Relaxed structures: Cmcm TiSi2(010) on Fdd2 Sr3P4(110)

10 cells of TiSi2(010) on 2 of Sr3P4(110), with [301] along [1-10]; the film is strained by +3.8% and +0.7% in the plane and −0.9% along its normal. The learned potential PET-MAD placed the film on the substrate, for up to three pairs of terminations. DFT then relaxed up to 6 Å on each side of the interface, with the rest of the substrate held and the rest of the film rigid, and the same atoms of each slab alone.

The interface (64 P, 80 Si, 48 Sr and 40 Ti atoms), relaxed in r2SCAN+rVV10:
232
Lattice="0 11.2349 0 -11.6741 0 0 0 0 50.4" pbc="T T F"
P -10.456 2.711 7.657
P -4.619 2.711 7.657
Sr -11.626 0.093 8.435
Sr -5.789 0.093 8.435
Sr -10.251 5.525 8.47
Sr -4.414 5.525 8.47
P -10.193 8.572 9.208
P -4.356 8.572 9.208
P -8.842 10.353 9.242
P -3.005 10.353 9.242
P -6 3.039 9.328
P -0.162 3.039 9.328
Sr -8.827 2.288 10.158
Sr -2.99 2.288 10.158
Sr -7.313 8.088 10.416
Sr -1.476 8.088 10.416
P -8.745 5.511 11.021
P -2.908 5.511 11.021
P -10.227 7.202 11.061
P -4.39 7.202 11.061
P -5.862 1.627 11.166
P -0.025 1.627 11.166
Sr -11.662 4.585 12.055
Sr -5.825 4.585 12.055
Sr -10.193 10.211 12.069
Sr -4.356 10.211 12.069
P -10.243 1.933 12.842
P -4.406 1.933 12.842
P -7.352 9.467 13.122
P -1.515 9.467 13.122
Sr -7.288 1.211 13.836
Sr -1.451 1.211 13.836
Sr -8.748 6.787 13.886
Sr -2.911 6.787 13.886
P -7.306 4.193 14.839
P -1.469 4.193 14.839
P -5.892 5.913 14.82
P -0.055 5.913 14.82
P -8.765 9.78 14.814
P -2.928 9.78 14.814
Sr -10.237 3.446 15.716
Sr -4.4 3.446 15.716
Sr -5.859 9.064 15.716
Sr -0.022 9.064 15.716
P -5.892 0.98 16.613
P -0.055 0.98 16.613
P -7.306 2.7 16.593
P -1.469 2.7 16.593
P -8.765 8.348 16.618
P -2.928 8.348 16.618
Sr -8.748 0.106 17.546
Sr -2.911 0.106 17.546
Sr -7.288 5.682 17.596
Sr -1.451 5.682 17.596
P -7.352 8.661 18.31
P -1.515 8.661 18.31
P -10.27 4.935 18.634
P -4.433 4.935 18.634
Sr -10.207 7.914 19.347
Sr -4.37 7.914 19.347
Sr -11.666 2.255 19.398
Sr -5.829 2.255 19.398
P -8.811 1.381 20.331
P -2.974 1.381 20.331
P -5.847 5.248 20.326
P -0.009 5.248 20.326
P -10.224 10.896 20.351
P -4.387 10.896 20.351
Sr -8.777 4.532 21.228
Sr -2.94 4.532 21.228
Sr -7.318 10.149 21.228
Sr -1.481 10.149 21.228
P -5.847 3.816 22.129
P -0.009 3.816 22.129
P -8.811 7.682 22.124
P -2.974 7.682 22.124
P -10.224 9.403 22.104
P -4.387 9.403 22.104
Sr -10.207 1.15 23.108
Sr -4.37 1.15 23.108
Sr -11.666 6.809 23.058
Sr -5.829 6.809 23.058
P -10.276 4.135 23.846
P -4.42 4.143 23.824
P -7.332 0.418 24.071
P -1.482 0.429 24.077
Sr -7.266 3.371 24.883
Sr -1.476 3.39 24.867
Sr -8.736 8.98 24.881
Sr -2.909 8.985 24.886
P -8.813 0.757 25.718
P -2.939 0.784 25.743
P -7.323 6.342 25.869
P -1.455 6.33 25.89
P -11.667 8.027 25.944
P -5.838 8.028 25.93
Sr -10.235 5.514 26.678
Sr -4.433 5.514 26.709
Sr -5.895 11.223 26.713
Sr -0.045 11.184 26.715
P -8.843 10.597 27.436
P -3.025 10.587 27.438
P -7.338 4.927 27.687
P -1.541 4.994 27.732
P -5.932 3.191 27.791
P -0.066 3.29 28.12
Sr -8.701 2.195 28.498
Sr -2.932 2.187 28.546
Sr -7.397 8.136 28.503
Sr -1.563 8.125 28.522
P -6.213 10.858 29.79
P -0.397 10.863 29.752
Si -11.519 3.5 30.487
Si -2.198 10.279 31.026
Si -10.324 0.248 31.078
Si -4.482 5.812 31.12
Si -5.641 9.141 31.14
Si -6.852 1.319 31.179
Si -8.028 4.678 31.155
Si -9.149 8.04 31.239
Si -0.963 6.912 31.366
Si -3.339 2.433 31.524
Ti -5.668 3.581 31.637
Ti -4.499 0.197 31.709
Ti -1.043 1.3 31.69
Ti -9.201 2.456 31.697
Ti -2.17 4.683 31.674
Ti -10.326 5.798 31.66
Ti -6.82 6.893 31.707
Ti -3.327 8.019 31.693
Ti -11.442 9.166 31.682
Ti -8.012 10.292 31.684
Si -8.598 0.74 33.634
Si -10.934 1.88 33.611
Si -7.426 3.005 33.612
Si -9.768 4.116 33.626
Si -3.917 4.133 33.631
Si -6.253 5.238 33.626
Si -0.411 5.237 33.613
Si -8.595 6.354 33.628
Si -2.742 6.363 33.647
Si -5.072 7.485 33.633
Si -7.423 8.6 33.65
Si -1.565 8.606 33.628
Si -9.752 9.721 33.641
Si -3.907 9.739 33.644
Si -6.254 10.856 33.605
Si -0.421 10.861 33.619
Si -2.741 0.755 33.659
Si -5.076 1.886 33.655
Si -1.565 3.004 33.652
Si -10.909 7.475 33.657
Ti -10.345 0.19 35.612
Ti -6.839 1.308 35.607
Ti -3.331 2.442 35.625
Ti -11.5 3.56 35.638
Ti -8.003 4.678 35.616
Ti -4.502 5.807 35.625
Ti -0.995 6.92 35.621
Ti -9.166 8.046 35.63
Ti -5.664 9.176 35.613
Ti -2.159 10.292 35.624
Si -4.499 0.186 36.211
Si -0.997 1.31 36.211
Si -9.169 2.433 36.211
Si -5.667 3.557 36.211
Si -2.164 4.68 36.211
Si -10.336 5.804 36.211
Si -6.834 6.927 36.211
Si -3.332 8.051 36.211
Si -11.504 9.174 36.211
Si -8.002 10.298 36.211
Si -2.748 0.747 37.753
Si -10.92 1.871 37.753
Si -7.418 2.994 37.753
Si -3.915 4.118 37.753
Si -0.413 5.241 37.753
Si -8.585 6.365 37.753
Si -5.083 7.488 37.753
Si -1.581 8.612 37.753
Si -9.752 9.735 37.753
Si -6.25 10.859 37.753
Ti -8.585 0.747 38.318
Ti -5.082 1.87 38.318
Ti -1.58 2.994 38.318
Ti -9.752 4.117 38.318
Ti -6.25 5.24 38.318
Ti -2.748 6.364 38.318
Ti -10.919 7.487 38.318
Ti -7.417 8.611 38.318
Ti -3.915 9.735 38.318
Ti -0.413 10.858 38.318
Si -10.34 0.186 40.301
Si -4.499 0.188 40.339
Si -6.838 1.31 40.301
Si -0.997 1.312 40.339
Si -9.168 2.435 40.339
Si -3.335 2.433 40.301
Si -11.507 3.557 40.301
Si -5.666 3.559 40.339
Si -8.005 4.68 40.301
Si -2.164 4.682 40.339
Si -10.336 5.806 40.339
Si -4.503 5.804 40.301
Si -6.833 6.929 40.339
Si -1.001 6.927 40.301
Si -9.172 8.051 40.301
Si -3.331 8.053 40.339
Si -11.503 9.176 40.339
Si -5.67 9.174 40.301
Si -8.001 10.3 40.339
Si -2.168 10.298 40.301
Ti -2.743 0.745 42.28
Ti -10.914 1.868 42.28
Ti -7.412 2.991 42.28
Ti -3.91 4.115 42.28
Ti -0.408 5.238 42.28
Ti -8.58 6.362 42.28
Ti -5.077 7.485 42.28
Ti -1.575 8.609 42.28
Ti -9.747 9.732 42.28
Ti -6.245 10.856 42.28
Si -8.58 0.744 42.809
Si -5.077 1.867 42.809
Si -1.575 2.991 42.809
Si -9.747 4.114 42.809
Si -6.245 5.238 42.809
Si -2.743 6.361 42.809
Si -10.914 7.485 42.809
Si -7.412 8.608 42.809
Si -3.91 9.732 42.809
Si -0.408 10.855 42.809

The strained slab of Cmcm TiSi2(010) alone (80 Si and 40 Ti atoms), relaxed in r2SCAN+rVV10:
120
Lattice="0 11.2349 0 -11.6741 0 0 0 0 25.6" pbc="T T F"
Si -10.345 0.223 7.067
Si -6.842 1.346 7.067
Si -3.34 2.47 7.067
Si -11.512 3.593 7.067
Si -8.01 4.717 7.067
Si -4.508 5.84 7.067
Si -1.005 6.964 7.067
Si -9.177 8.087 7.067
Si -5.675 9.211 7.067
Si -2.173 10.334 7.067
Ti -4.508 0.223 7.499
Ti -1.006 1.347 7.499
Ti -9.177 2.47 7.499
Ti -5.675 3.594 7.499
Ti -2.173 4.717 7.499
Ti -10.345 5.841 7.499
Ti -6.842 6.964 7.499
Ti -3.34 8.088 7.499
Ti -11.512 9.211 7.499
Ti -8.01 10.335 7.499
Si -2.757 0.785 9.444
Si -10.929 1.909 9.444
Si -7.426 3.032 9.444
Si -3.924 4.156 9.444
Si -0.422 5.279 9.444
Si -8.594 6.402 9.444
Si -5.091 7.526 9.444
Si -1.589 8.649 9.444
Si -9.761 9.773 9.444
Si -6.259 10.896 9.444
Si -8.594 0.785 9.458
Si -5.092 1.909 9.457
Si -1.59 3.032 9.458
Si -9.761 4.156 9.457
Si -6.259 5.279 9.458
Si -2.757 6.403 9.458
Si -10.929 7.526 9.458
Si -7.426 8.65 9.457
Si -3.924 9.773 9.458
Si -0.422 10.897 9.457
Ti -10.345 0.223 11.439
Ti -6.843 1.347 11.439
Ti -3.341 2.47 11.439
Ti -11.512 3.594 11.439
Ti -8.01 4.717 11.439
Ti -4.508 5.841 11.439
Ti -1.006 6.964 11.439
Ti -9.178 8.088 11.439
Ti -5.675 9.211 11.439
Ti -2.173 10.335 11.439
Si -4.508 0.223 12.032
Si -1.006 1.347 12.032
Si -9.178 2.47 12.032
Si -5.676 3.594 12.032
Si -2.173 4.717 12.032
Si -10.345 5.841 12.032
Si -6.843 6.964 12.032
Si -3.341 8.088 12.032
Si -11.512 9.211 12.032
Si -8.01 10.335 12.032
Si -2.757 0.784 13.574
Si -10.928 1.908 13.574
Si -7.426 3.031 13.574
Si -3.924 4.155 13.574
Si -0.422 5.278 13.574
Si -8.594 6.402 13.574
Si -5.091 7.525 13.574
Si -1.589 8.649 13.574
Si -9.761 9.772 13.574
Si -6.259 10.896 13.574
Ti -8.593 0.783 14.139
Ti -5.091 1.907 14.139
Ti -1.589 3.031 14.139
Ti -9.761 4.154 14.139
Ti -6.258 5.277 14.139
Ti -2.756 6.401 14.139
Ti -10.928 7.524 14.139
Ti -7.426 8.648 14.139
Ti -3.924 9.771 14.139
Ti -0.421 10.895 14.139
Si -10.348 0.223 16.121
Si -6.846 1.347 16.121
Si -3.344 2.47 16.121
Si -11.516 3.594 16.121
Si -8.014 4.717 16.121
Si -4.511 5.841 16.121
Si -1.009 6.964 16.121
Si -9.181 8.088 16.121
Si -5.679 9.211 16.121
Si -2.177 10.335 16.121
Si -4.507 0.225 16.16
Si -1.005 1.349 16.16
Si -9.177 2.472 16.16
Si -5.675 3.596 16.16
Si -2.173 4.719 16.16
Si -10.344 5.842 16.16
Si -6.842 6.966 16.16
Si -3.34 8.089 16.16
Si -11.512 9.213 16.16
Si -8.01 10.336 16.16
Ti -2.751 0.781 18.101
Ti -10.923 1.905 18.101
Ti -7.421 3.028 18.101
Ti -3.919 4.152 18.101
Ti -0.416 5.275 18.101
Ti -8.588 6.399 18.101
Ti -5.086 7.522 18.101
Ti -1.584 8.646 18.101
Ti -9.756 9.769 18.101
Ti -6.253 10.893 18.101
Si -8.588 0.781 18.63
Si -5.086 1.904 18.63
Si -1.584 3.028 18.63
Si -9.756 4.151 18.63
Si -6.253 5.275 18.63
Si -2.751 6.398 18.63
Si -10.923 7.522 18.63
Si -7.421 8.645 18.63
Si -3.919 9.769 18.63
Si -0.417 10.892 18.63

The interface (64 P, 80 Si, 48 Sr and 40 Ti atoms), relaxed in r2SCAN+rVV10:
232
Lattice="0 11.2349 0 -11.6741 0 0 0 0 48" pbc="T T F"
P -10.456 2.711 6.718
P -4.619 2.711 6.718
Sr -11.626 0.093 7.495
Sr -5.789 0.093 7.495
Sr -10.251 5.525 7.53
Sr -4.414 5.525 7.53
P -10.193 8.572 8.269
P -4.356 8.572 8.269
P -8.842 10.353 8.303
P -3.005 10.353 8.303
P -6 3.039 8.389
P -0.162 3.039 8.389
Sr -8.827 2.288 9.218
Sr -2.99 2.288 9.218
Sr -7.313 8.088 9.476
Sr -1.476 8.088 9.476
P -8.745 5.511 10.081
P -2.908 5.511 10.081
P -10.227 7.202 10.122
P -4.39 7.202 10.122
P -5.862 1.627 10.227
P -0.025 1.627 10.227
Sr -11.662 4.585 11.116
Sr -5.825 4.585 11.116
Sr -10.193 10.211 11.129
Sr -4.356 10.211 11.129
P -10.243 1.933 11.902
P -4.406 1.933 11.902
P -7.352 9.467 12.183
P -1.515 9.467 12.183
Sr -7.288 1.211 12.896
Sr -1.451 1.211 12.896
Sr -8.748 6.787 12.947
Sr -2.911 6.787 12.947
P -7.306 4.193 13.9
P -1.469 4.193 13.9
P -5.892 5.913 13.88
P -0.055 5.913 13.88
P -8.765 9.78 13.875
P -2.928 9.78 13.875
Sr -10.237 3.446 14.777
Sr -4.4 3.446 14.777
Sr -5.859 9.064 14.777
Sr -0.022 9.064 14.777
P -5.892 0.98 15.673
P -0.055 0.98 15.673
P -7.306 2.7 15.653
P -1.469 2.7 15.653
P -8.765 8.348 15.678
P -2.928 8.348 15.678
Sr -8.748 0.106 16.607
Sr -2.911 0.106 16.607
Sr -7.288 5.682 16.657
Sr -1.451 5.682 16.657
P -7.352 8.661 17.37
P -1.515 8.661 17.37
P -10.27 4.935 17.694
P -4.433 4.935 17.694
Sr -10.207 7.914 18.408
Sr -4.37 7.914 18.408
Sr -11.666 2.255 18.458
Sr -5.829 2.255 18.458
P -8.811 1.381 19.392
P -2.974 1.381 19.392
P -5.847 5.248 19.386
P -0.009 5.248 19.386
P -10.224 10.896 19.411
P -4.387 10.896 19.411
Sr -8.777 4.532 20.288
Sr -2.94 4.532 20.288
Sr -7.318 10.149 20.288
Sr -1.481 10.149 20.288
P -5.847 3.816 21.19
P -0.009 3.816 21.19
P -8.811 7.682 21.185
P -2.974 7.682 21.185
P -10.224 9.403 21.165
P -4.387 9.403 21.165
Sr -11.666 6.809 22.118
Sr -5.829 6.809 22.118
Sr -10.207 1.15 22.168
Sr -4.37 1.15 22.168
P -10.279 4.124 22.929
P -4.438 4.117 22.922
P -7.328 0.391 23.141
P -1.48 0.492 23.167
Sr -7.334 3.367 23.932
Sr -1.477 3.481 23.859
Sr -2.847 8.978 23.881
Sr -8.809 8.913 23.96
P -2.921 0.77 24.836
P -1.542 6.456 24.767
P -8.742 0.701 24.853
P -7.367 6.268 24.854
P -5.872 7.964 24.925
P -0.002 8.081 24.949
Sr -5.869 11.006 25.715
Sr -4.331 5.599 25.814
Sr -0.044 11.167 25.818
Sr -10.69 5.545 26.258
P -8.886 10.511 26.641
P -3.055 10.555 26.601
P -7.589 4.934 26.706
Sr -3.197 2.289 27.413
P -5.985 3.526 27.396
Sr -7.404 7.804 27.44
Sr -1.711 8.063 27.428
Sr -8.779 2.203 27.47
P -0.235 3.046 27.986
P -1.599 4.897 28.14
P -7.27 10.633 28.251
P -1.587 11.085 28.302
Si -10.366 7.848 29.44
Ti -5.693 4.507 29.844
Ti -11.534 10.091 29.999
Ti -6.836 1.085 30.066
Ti -1.966 3.438 30.11
Ti -9.185 5.674 30.107
Ti -0.943 6.634 30.1
Ti -3.318 11.154 30.082
Ti -10.468 2.345 30.16
Ti -4.481 7.856 30.176
Ti -8.124 9.083 30.164
Si -9.251 0.097 30.447
Si -4.438 2.256 30.407
Si -3.35 5.595 30.388
Si -8.041 3.373 30.46
Si -6.863 6.787 30.491
Si -5.668 10.087 30.485
Si -1.005 1.093 30.57
Si -2.158 8.873 30.566
Si -11.418 4.579 30.671
Si -0.259 8.373 31.944
Si -6.228 2.852 31.991
Si -5.085 6.16 32.038
Si -8.705 7.34 31.992
Si -10.921 0.572 32.134
Si -2.766 1.679 32.091
Si -1.619 5.068 32.117
Si -3.914 9.526 32.122
Si -7.434 10.705 32.085
Si -9.706 3.938 32.162
Ti -5.087 0.576 32.697
Ti -8.56 1.702 32.728
Ti -3.933 3.925 32.719
Ti -7.411 5.082 32.721
Ti -2.735 7.301 32.733
Ti -6.276 8.415 32.717
Ti -1.564 10.643 32.724
Ti -0.419 2.822 32.757
Ti -10.932 6.151 32.794
Ti -9.739 9.597 32.764
Si -9.167 0.001 34.723
Si -3.33 0.002 34.675
Si -6.831 1.135 34.675
Si -0.999 1.116 34.719
Si -10.332 2.253 34.689
Si -4.497 2.257 34.704
Si -7.994 3.385 34.713
Si -2.16 3.369 34.688
Si -11.502 4.5 34.737
Si -5.67 4.498 34.675
Si -9.163 5.628 34.689
Si -3.339 5.617 34.715
Si -6.84 6.744 34.705
Si -1 6.75 34.684
Si -10.331 7.869 34.716
Si -4.505 7.865 34.677
Si -7.999 8.988 34.682
Si -2.156 8.988 34.709
Si -11.504 10.106 34.68
Si -5.668 10.114 34.707
Ti -10.918 0.565 36.667
Ti -2.747 1.689 36.667
Ti -6.249 2.812 36.667
Ti -9.751 3.936 36.667
Ti -1.579 5.059 36.667
Ti -5.081 6.183 36.667
Ti -8.584 7.306 36.667
Ti -0.412 8.43 36.667
Ti -3.914 9.553 36.667
Ti -7.416 10.677 36.667
Si -5.081 0.566 37.268
Si -8.583 1.69 37.268
Si -0.411 2.813 37.268
Si -3.914 3.937 37.268
Si -7.416 5.06 37.268
Si -10.918 6.184 37.268
Si -2.746 7.307 37.268
Si -6.249 8.431 37.268
Si -9.751 9.554 37.268
Si -1.579 10.678 37.268
Si -3.331 0.004 38.856
Si -6.834 1.127 38.856
Si -10.336 2.251 38.856
Si -2.164 3.374 38.856
Si -5.666 4.498 38.856
Si -9.168 5.621 38.856
Si -0.997 6.745 38.856
Si -4.499 7.868 38.856
Si -8.001 8.992 38.856
Si -11.503 10.115 38.856
Ti -9.168 0.003 39.342
Ti -0.996 1.127 39.342
Ti -4.499 2.25 39.342
Ti -8.001 3.373 39.342
Ti -11.503 4.497 39.342
Ti -3.331 5.62 39.342
Ti -6.833 6.744 39.342
Ti -10.336 7.867 39.342
Ti -2.164 8.991 39.342
Ti -5.666 10.114 39.342
Si -10.921 0.564 41.33
Si -2.749 1.687 41.33
Si -6.251 2.811 41.33
Si -9.753 3.934 41.33
Si -1.581 5.058 41.33
Si -5.084 6.181 41.33
Si -8.586 7.305 41.33
Si -0.414 8.428 41.33
Si -3.916 9.552 41.33
Si -7.419 10.675 41.33
Si -5.075 0.566 41.356
Si -8.577 1.69 41.356
Si -0.405 2.813 41.356
Si -3.907 3.937 41.356
Si -7.409 5.06 41.356
Si -10.912 6.184 41.356
Si -2.74 7.307 41.356
Si -6.242 8.431 41.356
Si -9.744 9.554 41.356
Si -1.572 10.678 41.356

The strained slab of Cmcm TiSi2(010) alone (80 Si and 40 Ti atoms), relaxed in r2SCAN+rVV10:
120
Lattice="0 11.2349 0 -11.6741 0 0 0 0 25.6" pbc="T T F"
Ti -6.829 1.112 7.173
Ti -10.329 2.235 7.173
Ti -2.159 3.359 7.174
Ti -5.661 4.482 7.173
Ti -9.162 5.606 7.174
Ti -0.992 6.729 7.174
Ti -4.492 7.853 7.174
Ti -7.996 8.976 7.174
Ti -11.498 10.1 7.174
Ti -3.326 11.223 7.174
Si -0.991 1.112 7.335
Si -4.494 2.235 7.34
Si -7.995 3.359 7.327
Si -11.498 4.482 7.341
Si -3.326 5.606 7.329
Si -6.828 6.729 7.343
Si -10.331 7.853 7.335
Si -2.159 8.976 7.337
Si -5.661 10.1 7.332
Si -9.163 11.223 7.336
Si -10.914 0.55 9.063
Si -2.741 1.673 9.063
Si -6.247 2.798 9.062
Si -9.744 3.92 9.062
Si -1.577 5.044 9.063
Si -5.075 6.167 9.063
Si -8.58 7.291 9.064
Si -0.407 8.414 9.063
Si -3.91 9.538 9.063
Si -7.411 10.661 9.062
Ti -5.077 0.551 9.726
Ti -8.579 1.673 9.726
Ti -0.407 2.798 9.726
Ti -3.91 3.919 9.726
Ti -7.411 5.045 9.726
Ti -10.914 6.167 9.726
Ti -2.742 7.292 9.726
Ti -6.245 8.413 9.726
Ti -9.746 9.538 9.726
Ti -1.575 10.661 9.726
Si -6.828 1.111 11.679
Si -0.991 1.111 11.714
Si -10.33 2.235 11.679
Si -4.493 2.235 11.715
Si -7.995 3.358 11.714
Si -2.158 3.358 11.679
Si -11.498 4.482 11.714
Si -5.661 4.482 11.679
Si -9.163 5.605 11.679
Si -3.326 5.605 11.714
Si -6.828 6.729 11.715
Si -0.991 6.729 11.679
Si -10.33 7.852 11.714
Si -4.493 7.852 11.679
Si -7.995 8.976 11.679
Si -2.158 8.976 11.715
Si -11.498 10.099 11.679
Si -5.66 10.099 11.714
Si -9.163 11.223 11.715
Si -3.326 11.223 11.679
Ti -10.914 0.549 13.664
Ti -2.742 1.673 13.664
Ti -6.244 2.796 13.664
Ti -9.746 3.92 13.664
Ti -1.575 5.043 13.664
Ti -5.077 6.167 13.664
Ti -8.579 7.29 13.664
Ti -0.407 8.414 13.664
Ti -3.909 9.537 13.664
Ti -7.412 10.661 13.664
Si -5.077 0.55 14.265
Si -8.579 1.674 14.265
Si -0.407 2.797 14.265
Si -3.909 3.921 14.265
Si -7.411 5.044 14.265
Si -10.914 6.168 14.265
Si -2.742 7.291 14.265
Si -6.244 8.415 14.265
Si -9.746 9.538 14.265
Si -1.574 10.662 14.265
Si -6.829 1.111 15.853
Si -10.331 2.235 15.853
Si -2.159 3.358 15.853
Si -5.662 4.482 15.853
Si -9.164 5.605 15.853
Si -0.992 6.729 15.853
Si -4.494 7.852 15.853
Si -7.996 8.976 15.853
Si -11.499 10.099 15.853
Si -3.327 11.223 15.853
Ti -0.992 1.111 16.339
Ti -4.494 2.234 16.339
Ti -7.996 3.358 16.339
Ti -11.498 4.481 16.339
Ti -3.327 5.604 16.339
Ti -6.829 6.728 16.339
Ti -10.331 7.851 16.339
Ti -2.159 8.975 16.339
Ti -5.662 10.098 16.339
Ti -9.164 11.222 16.339
Si -10.916 0.548 18.327
Si -2.744 1.671 18.327
Si -6.247 2.795 18.327
Si -9.749 3.919 18.327
Si -1.577 5.042 18.327
Si -5.079 6.165 18.327
Si -8.581 7.289 18.327
Si -0.409 8.412 18.327
Si -3.912 9.536 18.327
Si -7.414 10.659 18.327
Si -5.07 0.55 18.353
Si -8.572 1.674 18.353
Si -0.4 2.797 18.353
Si -3.903 3.921 18.353
Si -7.405 5.044 18.353
Si -10.907 6.168 18.353
Si -2.735 7.291 18.353
Si -6.237 8.415 18.353
Si -9.74 9.538 18.353
Si -1.568 10.662 18.353

The interface (64 P, 80 Si, 48 Sr and 40 Ti atoms), relaxed in r2SCAN+rVV10:
232
Lattice="0 11.2349 0 -11.6741 0 0 0 0 48" pbc="T T F"
P -10.456 2.711 6.648
P -4.619 2.711 6.648
Sr -11.626 0.093 7.426
Sr -5.789 0.093 7.426
Sr -10.251 5.525 7.461
Sr -4.414 5.525 7.461
P -10.193 8.572 8.2
P -4.356 8.572 8.2
P -8.842 10.353 8.233
P -3.005 10.353 8.233
P -6 3.039 8.319
P -0.162 3.039 8.319
Sr -8.827 2.288 9.149
Sr -2.99 2.288 9.149
Sr -7.313 8.088 9.407
Sr -1.476 8.088 9.407
P -8.745 5.511 10.012
P -2.908 5.511 10.012
P -10.227 7.202 10.053
P -4.39 7.202 10.053
P -5.862 1.627 10.157
P -0.025 1.627 10.157
Sr -11.662 4.585 11.046
Sr -5.825 4.585 11.046
Sr -10.193 10.211 11.06
Sr -4.356 10.211 11.06
P -10.243 1.933 11.833
P -4.406 1.933 11.833
P -7.352 9.467 12.114
P -1.515 9.467 12.114
Sr -7.288 1.211 12.827
Sr -1.451 1.211 12.827
Sr -8.748 6.787 12.877
Sr -2.911 6.787 12.877
P -7.306 4.193 13.831
P -1.469 4.193 13.831
P -5.892 5.913 13.811
P -0.055 5.913 13.811
P -8.765 9.78 13.806
P -2.928 9.78 13.806
Sr -10.237 3.446 14.707
Sr -4.4 3.446 14.707
Sr -5.859 9.064 14.707
Sr -0.022 9.064 14.707
P -5.892 0.98 15.604
P -0.055 0.98 15.604
P -7.306 2.7 15.584
P -1.469 2.7 15.584
P -8.765 8.348 15.609
P -2.928 8.348 15.609
Sr -8.748 0.106 16.537
Sr -2.911 0.106 16.537
Sr -7.288 5.682 16.588
Sr -1.451 5.682 16.588
P -7.352 8.661 17.301
P -1.515 8.661 17.301
P -10.27 4.935 17.625
P -4.433 4.935 17.625
Sr -10.207 7.914 18.339
Sr -4.37 7.914 18.339
Sr -11.666 2.255 18.389
Sr -5.829 2.255 18.389
P -8.811 1.381 19.323
P -2.974 1.381 19.323
P -5.847 5.248 19.317
P -0.009 5.248 19.317
P -10.224 10.896 19.342
P -4.387 10.896 19.342
Sr -8.777 4.532 20.219
Sr -2.94 4.532 20.219
Sr -7.318 10.149 20.219
Sr -1.481 10.149 20.219
P -5.847 3.816 21.121
P -0.009 3.816 21.121
P -8.811 7.682 21.115
P -2.974 7.682 21.115
P -10.224 9.403 21.096
P -4.387 9.403 21.096
Sr -11.666 6.809 22.049
Sr -5.829 6.809 22.049
Sr -10.207 1.15 22.099
Sr -4.37 1.15 22.099
P -10.259 4.137 22.804
P -4.431 4.135 22.802
P -1.474 0.383 23.088
P -7.375 0.368 23.177
Sr -7.312 3.358 23.8
Sr -1.463 3.364 23.782
Sr -8.772 8.956 23.911
Sr -2.91 9.002 23.89
P -2.982 0.743 24.706
P -7.325 6.351 24.786
P -1.474 6.378 24.791
P -8.803 0.699 24.864
P -5.843 8.039 24.897
P -11.672 8.079 24.912
Sr -4.416 5.501 25.618
Sr -10.257 5.565 25.669
Sr -5.818 11.198 25.737
Sr -0.143 0.046 25.832
P -0.116 3.173 26.5
P -2.983 10.664 26.513
P -5.971 3.124 26.552
P -7.295 4.899 26.563
P -1.475 4.935 26.556
P -8.912 10.644 26.709
Sr -2.952 2.371 27.403
Sr -8.895 2.483 27.481
Sr -1.634 7.981 27.48
Sr -7.252 7.857 27.554
P -7.333 10.83 28.331
P -0.393 10.377 28.994
Si -10.436 5.229 30.146
Si -4.58 5.211 30.088
Si -9.264 7.487 30.071
Si -11.61 3.009 30.185
Si -5.826 3.073 30.219
Si -8.096 4.132 30.184
Si -1.105 6.331 30.229
Si -3.385 7.409 30.178
Si -5.637 8.559 30.239
Si -8.008 9.634 30.239
Si -6.808 0.836 30.256
Si -3.49 1.832 30.33
Si -2.301 4.109 30.256
Si -6.824 6.32 30.304
Si -4.548 10.844 30.259
Si -1.148 0.888 30.433
Si -9.393 1.942 30.444
Si -11.537 8.487 30.435
Si -2.332 9.694 30.394
Si -10.326 10.934 30.45
Ti -8.693 5.826 32.222
Ti -6.362 10.308 32.234
Ti -2.847 0.193 32.331
Ti -7.549 2.432 32.299
Ti -4.033 3.548 32.287
Ti -0.515 4.698 32.289
Ti -5.145 6.918 32.283
Ti -1.677 8.034 32.318
Ti -9.808 9.177 32.283
Ti -11.051 1.324 32.38
Si -5.202 1.316 32.845
Si -1.697 2.466 32.848
Si -9.873 3.582 32.81
Si -6.362 4.686 32.774
Si -2.841 5.792 32.815
Si -11.013 6.928 32.849
Si -7.49 8.036 32.821
Si -4.015 9.186 32.826
Si -8.702 0.192 32.903
Si -0.499 10.282 32.858
Si -6.936 0.757 34.444
Si -3.439 1.884 34.424
Si -11.606 3.015 34.425
Si -8.107 4.138 34.387
Si -4.612 5.243 34.392
Si -1.104 6.372 34.412
Si -9.262 7.498 34.406
Si -5.766 8.62 34.413
Si -2.27 9.736 34.431
Si -10.448 10.857 34.459
Ti -1.101 0.755 34.995
Ti -9.273 1.878 34.995
Ti -5.771 3.002 34.995
Ti -2.268 4.125 34.995
Ti -10.44 5.249 34.995
Ti -6.938 6.372 34.995
Ti -3.436 7.495 34.995
Ti -11.608 8.619 34.995
Ti -8.105 9.742 34.995
Ti -4.603 10.866 34.995
Si -8.688 0.194 36.984
Si -2.854 0.193 36.959
Si -11.026 1.316 36.959
Si -5.186 1.317 36.984
Si -7.524 2.44 36.959
Si -1.684 2.441 36.984
Si -9.855 3.564 36.984
Si -4.022 3.563 36.959
Si -6.353 4.688 36.984
Si -0.519 4.687 36.959
Si -8.691 5.81 36.959
Si -2.851 5.811 36.984
Si -11.023 6.935 36.984
Si -5.189 6.934 36.959
Si -7.521 8.058 36.984
Si -1.687 8.057 36.959
Si -9.859 9.181 36.959
Si -4.019 9.182 36.984
Si -6.356 10.304 36.959
Si -0.516 10.305 36.984
Ti -6.936 0.752 38.926
Ti -3.434 1.875 38.926
Ti -11.605 2.999 38.926
Ti -8.103 4.122 38.926
Ti -4.601 5.246 38.926
Ti -1.099 6.369 38.926
Ti -9.271 7.493 38.926
Ti -5.768 8.616 38.926
Ti -2.266 9.74 38.926
Ti -10.438 10.863 38.926
Si -1.1 0.752 39.54
Si -9.272 1.875 39.54
Si -5.77 2.999 39.54
Si -2.267 4.122 39.54
Si -10.439 5.246 39.54
Si -6.937 6.369 39.54
Si -3.435 7.492 39.54
Si -11.607 8.616 39.54
Si -8.104 9.739 39.54
Si -4.602 10.863 39.54
Si -2.849 0.19 41.249
Si -11.021 1.313 41.249
Si -7.519 2.437 41.249
Si -4.016 3.56 41.249
Si -0.514 4.684 41.249
Si -8.686 5.807 41.249
Si -5.184 6.931 41.249
Si -1.681 8.054 41.249
Si -9.853 9.178 41.249
Si -6.351 10.301 41.249
Ti -8.687 0.189 41.426
Ti -5.184 1.313 41.426
Ti -1.682 2.436 41.426
Ti -9.854 3.56 41.426
Ti -6.352 4.683 41.426
Ti -2.849 5.807 41.426
Ti -11.021 6.93 41.426
Ti -7.519 8.054 41.426
Ti -4.017 9.177 41.426
Ti -0.515 10.301 41.426
